Relaxed structures from a DFT study of these cases:
- (dimethylamino)trimethylsilane adsorbed on hydroxylated monoclinic HfO2(-111), with 2.3 terminal OH and 2.3 bridging OH per nm²
- the reaction O-H* + SiMe3(NMe2) → O-SiMe3* + HNMe2 (SiMe3(NMe2) = (dimethylamino)trimethylsilane) on hydroxylated monoclinic HfO2(-111), with 2.3 terminal OH and 2.3 bridging OH per nm²
- the reaction SiMe3(NMe2) → SiMe3* + NMe2* (with further changes of bonds; SiMe3(NMe2) = (dimethylamino)trimethylsilane) on hydroxylated monoclinic HfO2(-111), with 2.3 terminal OH and 2.3 bridging OH per nm²

They can include metastable forms and reference structures, such as a clean host or a free molecule. Learned potentials proposed many of the starting structures, and made any amorphous part.

A slab (H12Hf36O78), relaxed in r2SCAN+rVV10 with the first 45 atoms held:
126
Lattice="11.8704 0 0 -4.9449 11.0328 0 0 0 32.5" pbc="T T F"
H 5.751 0.775 6.004
H 0.148 4.439 6
H 6.411 8.122 6.001
O 6.536 0.742 6.556
O 0.933 4.409 6.553
O 7.196 8.091 6.554
H 7.313 2.317 6.789
H 1.708 5.995 6.787
H -3.897 9.674 6.787
O 7.827 3.063 7.194
O 2.221 6.74 7.193
O -3.384 10.418 7.194
O 10.59 0.437 7.717
O 4.985 4.115 7.717
O -0.62 7.793 7.717
O 4.18 0.523 7.891
O -1.425 4.201 7.891
O 4.84 7.878 7.891
O 1.743 1.992 8.309
Hf 9.5 2.307 8.263
O 8.008 5.67 8.308
Hf 3.895 5.984 8.263
O 2.403 9.348 8.307
Hf -1.71 9.662 8.263
Hf 6.26 0.164 8.485
O 8.253 0.694 8.528
Hf 3.756 2.563 8.468
Hf 0.655 3.841 8.484
O 2.648 4.372 8.528
Hf -1.849 6.241 8.467
Hf 6.92 7.519 8.484
O -2.957 8.05 8.527
Hf 4.416 9.918 8.467
Hf 0.508 0.409 8.787
Hf 6.774 4.087 8.787
Hf 1.168 7.764 8.787
O 5.817 2.116 9.188
O 0.213 5.793 9.187
O 6.478 9.47 9.187
O -0.556 2.245 9.378
O 5.71 5.923 9.378
O 0.104 9.6 9.378
O 8.502 3.201 9.728
O 2.897 6.879 9.728
O -2.708 10.556 9.728
O 3.708 2.785 10.428
O -1.912 6.452 10.435
O 4.372 10.134 10.443
O 6.622 0.14 10.8
O 1.006 3.838 10.773
O 7.286 7.524 10.805
O 0.201 0.29 10.949
O 6.471 3.979 10.938
O 0.862 7.663 10.946
Hf 5.497 1.974 11.291
Hf -0.113 5.655 11.283
Hf 6.155 9.335 11.299
Hf -0.269 2.284 11.537
Hf 5.998 5.965 11.542
O 4.221 0.416 11.559
O -1.389 4.083 11.591
O 4.881 7.771 11.57
Hf 0.377 9.642 11.597
O 9.632 1.658 11.71
O 4.036 5.372 11.704
O -1.6 9.035 11.692
Hf -2.69 10.87 11.738
Hf 8.511 3.478 11.754
Hf 2.902 7.186 11.757
Hf 8.353 0.102 12.005
Hf 2.76 3.813 11.966
Hf -2.848 7.469 12.01
O 1.77 1.826 12.314
O 8.028 5.455 12.353
O 2.418 9.152 12.376
O 7.228 1.943 12.511
O 1.631 5.641 12.491
O -3.97 9.319 12.578
O 4.555 2.994 12.836
O -1.077 6.641 12.836
O 5.194 10.257 12.894
O -0.265 2.577 13.558
O 6.034 6.346 13.573
O 0.369 9.94 13.621
O -2.339 10.955 13.838
O 8.799 3.507 13.923
O 3.223 7.208 13.922
O 2.45 3.696 14.054
O -3.224 7.309 14.116
O 3.087 11.024 14.102
Hf 1.495 1.723 14.463
Hf 7.767 5.358 14.49
Hf 2.088 9.057 14.523
O 0.241 0.144 14.831
O 5.564 1.392 14.824
Hf 7.562 1.91 14.826
Hf 4.503 3.221 14.793
O 0.024 5.031 14.751
Hf 2.005 5.615 14.809
Hf -1.099 6.829 14.791
Hf -3.518 9.38 14.752
Hf 5.175 10.578 14.841
Hf -1.252 3.446 15.041
O 6.511 3.782 15.008
O 0.917 7.429 15.002
Hf 5.021 7.176 15.052
O 6.404 8.793 15.14
O -1.499 8.791 15.157
Hf -0.714 10.826 15.194
O 9.678 1.55 15.423
O 4.09 5.289 15.436
O 3.933 9.02 15.547
O 3.248 1.767 15.57
O -2.336 5.291 15.576
O 0.431 2.679 16.098
O 6.636 6.264 16.146
O 1.05 10.052 16.143
O -2.588 10.417 16.44
H 0.95 3.431 16.492
H 1.564 10.79 16.553
O 1.728 4.981 16.726
H 6.359 5.519 16.691
O 7.331 1.368 16.769
H 1.924 0.129 16.871
H 8.142 1.316 17.282
H 2.517 4.944 17.271

A slab (C3H20Hf36O78Si), relaxed in r2SCAN+rVV10 with the first 45 atoms held:
138
Lattice="11.8704 0 0 -4.9449 11.0328 0 0 0 32.5" pbc="T T F"
H 5.751 0.775 6.004
H 0.148 4.439 6
H 6.411 8.122 6.001
O 6.536 0.742 6.556
O 0.933 4.409 6.553
O 7.196 8.091 6.554
H 7.313 2.317 6.789
H 1.708 5.995 6.787
H -3.897 9.674 6.787
O 7.827 3.063 7.194
O 2.221 6.74 7.193
O -3.384 10.418 7.194
O 10.59 0.437 7.717
O 4.985 4.115 7.717
O -0.62 7.793 7.717
O 4.18 0.523 7.891
O -1.425 4.201 7.891
O 4.84 7.878 7.891
O 1.743 1.992 8.309
Hf 9.5 2.307 8.263
O 8.008 5.67 8.308
Hf 3.895 5.984 8.263
O 2.403 9.348 8.307
Hf -1.71 9.662 8.263
Hf 6.26 0.164 8.485
O 8.253 0.694 8.528
Hf 3.756 2.563 8.468
Hf 0.655 3.841 8.484
O 2.648 4.372 8.528
Hf -1.849 6.241 8.467
Hf 6.92 7.519 8.484
O -2.957 8.05 8.527
Hf 4.416 9.918 8.467
Hf 0.508 0.409 8.787
Hf 6.774 4.087 8.787
Hf 1.168 7.764 8.787
O 5.817 2.116 9.188
O 0.213 5.793 9.187
O 6.478 9.47 9.187
O -0.556 2.245 9.378
O 5.71 5.923 9.378
O 0.104 9.6 9.378
O 8.502 3.201 9.728
O 2.897 6.879 9.728
O -2.708 10.556 9.728
O 3.707 2.785 10.427
O -1.911 6.451 10.434
O 4.372 10.133 10.442
O 6.622 0.14 10.8
O 1.007 3.839 10.773
O 7.285 7.525 10.805
O 0.201 0.291 10.949
O 6.47 3.98 10.938
O 0.862 7.663 10.946
Hf 5.497 1.974 11.29
Hf -0.112 5.655 11.282
Hf 6.155 9.336 11.298
Hf -0.27 2.284 11.537
Hf 5.998 5.966 11.547
O 4.221 0.415 11.557
O -1.389 4.084 11.587
O 4.881 7.77 11.569
Hf 0.377 9.642 11.597
O 9.633 1.658 11.711
O 4.037 5.372 11.708
O -1.6 9.036 11.692
Hf -2.69 10.871 11.737
Hf 8.51 3.48 11.755
Hf 2.903 7.187 11.758
Hf 8.353 0.102 12.003
Hf 2.759 3.813 11.964
Hf -2.848 7.469 12.008
O 1.77 1.826 12.312
O 8.022 5.456 12.353
O 2.416 9.152 12.376
O 7.229 1.943 12.51
O 1.631 5.642 12.494
O -3.972 9.321 12.578
O 4.548 2.988 12.833
O -1.074 6.641 12.834
O 5.193 10.254 12.893
O -0.262 2.586 13.557
O 6.029 6.354 13.585
O 0.365 9.937 13.623
O -2.335 10.955 13.838
O 8.813 3.508 13.92
O 3.229 7.212 13.925
O 2.447 3.696 14.052
O -3.215 7.316 14.105
O 3.087 11.025 14.099
Hf 1.499 1.725 14.46
Hf 7.763 5.355 14.493
Hf 2.089 9.058 14.522
Hf -3.52 9.381 14.747
O 0.241 0.151 14.814
O 5.563 1.388 14.824
Hf 7.561 1.91 14.817
Hf 4.505 3.224 14.79
O 0.019 5.036 14.762
Hf 2.006 5.616 14.804
Hf -1.102 6.834 14.789
Hf 5.176 10.583 14.838
Hf -1.251 3.447 15.041
O 6.51 3.771 14.953
O 0.917 7.43 14.997
Hf 5.021 7.169 15.073
O -1.503 8.792 15.177
O 6.402 8.816 15.177
Hf -0.714 10.827 15.196
O 9.678 1.552 15.429
O 4.086 5.286 15.425
O 3.933 9.022 15.543
O 3.249 1.768 15.571
O -2.343 5.297 15.591
O 0.434 2.676 16.099
O 6.704 6.273 16.102
O 1.052 10.052 16.144
O -2.603 10.429 16.442
H 0.953 3.429 16.489
H 1.566 10.792 16.549
O 1.736 4.98 16.726
O 7.327 1.368 16.764
H 1.91 0.154 16.853
H 2.539 4.915 17.249
H 8.139 1.324 17.275
Si 6.803 6.316 17.755
H -2.685 6.914 17.934
H 5.037 8.098 17.867
H -3.668 8.381 17.881
H 4.323 6.478 18.013
H 6.185 3.926 18.063
H 7.926 4.152 18.097
C 5.183 7.097 18.292
C 8.25 7.363 18.276
C 6.977 4.589 18.42
H 5.139 7.221 19.377
H 8.306 7.439 19.366
H 6.964 4.579 19.513

A slab (C3H20Hf36O78Si), relaxed in r2SCAN+rVV10 with the first 45 atoms held:
138
Lattice="11.8704 0 0 -4.9449 11.0328 0 0 0 32.5" pbc="T T F"
H 5.751 0.775 6.004
H 0.148 4.439 6
H 6.411 8.122 6.001
O 6.536 0.742 6.556
O 0.933 4.409 6.553
O 7.196 8.091 6.554
H 7.313 2.317 6.789
H 1.708 5.995 6.787
H -3.897 9.674 6.787
O 7.827 3.063 7.194
O 2.221 6.74 7.193
O -3.384 10.418 7.194
O 10.59 0.437 7.717
O 4.985 4.115 7.717
O -0.62 7.793 7.717
O 4.18 0.523 7.891
O -1.425 4.201 7.891
O 4.84 7.878 7.891
O 1.743 1.992 8.309
Hf 9.5 2.307 8.263
O 8.008 5.67 8.308
Hf 3.895 5.984 8.263
O 2.403 9.348 8.307
Hf -1.71 9.662 8.263
Hf 6.26 0.164 8.485
O 8.253 0.694 8.528
Hf 3.756 2.563 8.468
Hf 0.655 3.841 8.484
O 2.648 4.372 8.528
Hf -1.849 6.241 8.467
Hf 6.92 7.519 8.484
O -2.957 8.05 8.527
Hf 4.416 9.918 8.467
Hf 0.508 0.409 8.787
Hf 6.774 4.087 8.787
Hf 1.168 7.764 8.787
O 5.817 2.116 9.188
O 0.213 5.793 9.187
O 6.478 9.47 9.187
O -0.556 2.245 9.378
O 5.71 5.923 9.378
O 0.104 9.6 9.378
O 8.502 3.201 9.728
O 2.897 6.879 9.728
O -2.708 10.556 9.728
O 3.708 2.786 10.427
O -1.911 6.451 10.434
O 4.372 10.133 10.442
O 6.622 0.14 10.8
O 1.007 3.839 10.773
O 7.286 7.525 10.805
O 0.201 0.291 10.949
O 6.47 3.98 10.938
O 0.862 7.663 10.946
Hf 5.497 1.974 11.29
Hf -0.112 5.655 11.282
Hf 6.155 9.335 11.298
Hf -0.27 2.285 11.537
Hf 5.998 5.966 11.546
O 4.221 0.415 11.557
O -1.389 4.084 11.587
O 4.881 7.77 11.568
Hf 0.377 9.642 11.597
O 9.633 1.658 11.711
O 4.037 5.372 11.708
O -1.6 9.036 11.692
Hf -2.69 10.871 11.737
Hf 8.51 3.48 11.755
Hf 2.903 7.187 11.758
Hf 8.353 0.102 12.002
Hf 2.759 3.813 11.965
Hf -2.848 7.469 12.008
O 1.77 1.826 12.312
O 8.022 5.457 12.353
O 2.417 9.152 12.376
O 7.229 1.943 12.509
O 1.631 5.642 12.494
O -3.972 9.321 12.578
O 4.548 2.987 12.834
O -1.074 6.641 12.835
O 5.194 10.254 12.893
O -0.262 2.586 13.557
O 6.028 6.354 13.585
O 0.366 9.94 13.622
O -2.335 10.955 13.838
O 8.813 3.507 13.919
O 3.229 7.211 13.924
O 2.448 3.697 14.053
O -3.215 7.316 14.105
O 3.088 11.026 14.098
Hf 1.499 1.726 14.461
Hf 7.762 5.354 14.492
Hf 2.089 9.058 14.522
Hf -3.52 9.382 14.746
O 0.241 0.151 14.814
O 5.564 1.388 14.826
Hf 7.561 1.91 14.818
Hf 4.506 3.224 14.791
O 0.02 5.036 14.762
Hf 2.006 5.617 14.806
Hf -1.102 6.834 14.789
Hf 5.176 10.583 14.838
Hf -1.251 3.447 15.041
O 6.51 3.771 14.953
O 0.916 7.431 14.997
Hf 5.021 7.169 15.073
O -1.503 8.793 15.176
O 6.403 8.816 15.175
Hf -0.714 10.827 15.196
O 9.679 1.553 15.429
O 4.086 5.288 15.428
O 3.933 9.021 15.542
O 3.249 1.768 15.571
O -2.343 5.295 15.59
O 0.434 2.677 16.099
O 6.704 6.273 16.101
O 1.052 10.052 16.144
O -2.602 10.427 16.442
H 0.953 3.43 16.49
H 1.566 10.793 16.548
O 1.736 4.984 16.728
O 7.329 1.366 16.763
H 1.909 0.15 16.855
H 8.142 1.318 17.273
H 2.539 4.924 17.251
Si 6.821 6.322 17.754
H -3.549 8.321 17.834
H -2.644 6.806 17.929
H 5.137 8.174 17.89
H 4.35 6.588 18.023
H 6.083 3.977 18.114
H 7.833 4.095 18.053
C 5.239 7.164 18.304
C 8.314 7.312 18.255
C 6.932 4.591 18.422
H 8.368 7.414 19.342
H 5.203 7.274 19.391
H 6.976 4.586 19.514
